Relaxed structures from a DFT study of these cases:
- the sublimation Mo2(O2CCF3)4(s) → Mo2(O2CCF3)4(g); molecular crystal, 1 formula unit per primitive cell
- the sublimation 1/2 Mo2(O2CCF3)4(s) → MoC4F6O4(g); molecular crystal, 1 formula unit per primitive cell
- gaseous Mo2(O2CCF3)4 in the saturated vapor over solid Mo2(O2CCF3)4; molecular crystal, 1 formula unit per primitive cell
- gaseous MoC4F6O4 in the saturated vapor over solid Mo2(O2CCF3)4; molecular crystal, 1 formula unit per primitive cell
- gaseous MoC4F6O4, the monomer of Mo2(O2CCF3)4; 1 formula unit per primitive cell

They can include metastable forms, forms that only their symmetry keeps from distorting, and reference structures, such as a clean host or a free molecule. Many lattices were held, and may come from another functional.

The crystal (Mo2(O2CCF3)4), relaxed in rev-vdW-DF2 with the lattice free:
{"group": "P-1", "cell": {"a": 5.596, "b": 8.16, "c": 8.932, "alpha": 86.97, "beta": 84.97, "gamma": 79.88}, "sites": [["C", "2i", 0.015, 0.8924, 0.8007], ["C", "2i", 0.1935, 0.7566, 0.8783], ["C", "2i", 0.4672, 0.7271, 0.4168], ["C", "2i", 0.4704, 0.6471, 0.2645], ["F", "2i", 0.0928, 0.1792, 0.3033], ["F", "2i", 0.1255, 0.0131, 0.7329], ["F", "2i", 0.1664, 0.036, 0.0981], ["F", "2i", 0.3048, 0.2908, 0.5383], ["F", "2i", 0.3263, 0.6572, 0.525], ["F", "2i", 0.3758, 0.8927, 0.4057], ["Mo", "2i", 0.3517, 0.4397, 0.0398], ["O", "2i", 0.1021, 0.6374, 0.948], ["O", "2i", 0.3159, 0.5536, 0.2466], ["O", "2i", 0.368, 0.3203, 0.8372], ["O", "2i", 0.4191, 0.7628, 0.8664]]}

A free molecule (8 C, 12 F, 2 Mo and 8 O atoms), relaxed in rev-vdW-DF2:
30
pbc="F F F"
F -2.144 3.902 -1.866
F -3.698 2.375 -2.156
F -3.502 3.383 -0.215
F -3.522 -2.774 1.969
F -2.337 -2.124 3.702
F -3.841 -0.777 2.83
F 2.144 -3.902 1.866
F 3.698 -2.375 2.156
F 3.502 -3.383 0.215
F 2.337 2.124 -3.702
F 3.841 0.777 -2.83
F 3.522 2.774 -1.969
O -1.724 0.719 -1.455
O -1.089 2.09 0.213
O -1.741 -1.553 0.411
O -1.108 -0.185 2.082
O 1.089 -2.09 -0.213
O 1.724 -0.719 1.455
O 1.108 0.185 -2.082
O 1.741 1.553 -0.411
C -1.813 1.811 -0.802
C -1.838 -1.118 1.606
C 1.813 -1.811 0.802
C 1.838 1.118 -1.606
C -2.815 2.877 -1.268
C -2.903 -1.719 2.537
C 2.815 -2.877 1.268
C 2.903 1.719 -2.537
Mo -0.296 -0.643 -0.784
Mo 0.296 0.643 0.784

A free molecule (8 C, 12 F, 2 Mo and 8 O atoms), relaxed in rev-vdW-DF2:
30
pbc="F F F"
F -2.094 3.973 -1.777
F -3.591 2.441 -2.272
F -3.55 3.325 -0.261
F -3.74 -2.54 1.919
F -2.266 -2.411 3.545
F -3.638 -0.733 3.165
F 4.069 -2.379 1.052
F 2.69 -4.041 0.641
F 2.697 -3.085 2.619
F 2.262 2.244 -3.636
F 3.714 0.708 -3.024
F 3.623 2.623 -1.952
O -1.722 0.724 -1.467
O -1.071 2.098 0.192
O -1.776 -1.534 0.425
O -1.125 -0.16 2.084
O 1.045 -2.119 -0.197
O 1.695 -0.745 1.462
O 1.096 0.142 -2.083
O 1.747 1.516 -0.423
C -1.794 1.823 -0.824
C -1.867 -1.088 1.617
C 1.771 -1.843 0.815
C 1.836 1.072 -1.616
C -2.781 2.901 -1.296
C -2.903 -1.706 2.569
C 2.818 -2.863 1.286
C 2.881 1.678 -2.565
Mo -0.319 -0.655 -0.778
Mo 0.29 0.634 0.78

A free molecule (4 C, 6 F, 1 Mo and 4 O atoms, net moment 4 μB), relaxed in rev-vdW-DF2:
15
pbc="F F F"
O -1.783 0.768 -0.958
O -0.207 -1.603 1.441
F -1.017 3.7 -2.762
F -1.698 1.903 -3.833
F -2.988 2.838 -2.316
F 2.156 -3.634 1.829
F 0.848 -3.061 3.502
F 2.78 -2.052 3.226
O 0.181 1.703 -1.325
O 1.754 -0.66 1.083
Mo -0.015 0.056 0.065
C -1.07 1.633 -1.568
C 1.048 -1.55 1.664
C -1.707 2.546 -2.632
C 1.718 -2.587 2.584

A free molecule (4 C, 6 F, 1 Mo and 4 O atoms, net moment 4 μB), relaxed in rev-vdW-DF2:
15
pbc="F F F"
O -1.641 0.067 -1.414
O 0.624 1.834 0.964
F -1.879 -2.989 -3.123
F -3.522 -2.416 -1.775
F -2.992 -1.128 -3.479
F 1.759 2.634 3.451
F 3.247 2.811 1.839
F 3.292 1.08 3.194
O -0.587 -1.825 -0.998
O 1.665 -0.066 1.375
Mo 0.013 0.007 -0.02
C -1.509 -1.187 -1.607
C 1.537 1.187 1.578
C -2.488 -1.941 -2.525
C 2.479 1.934 2.539
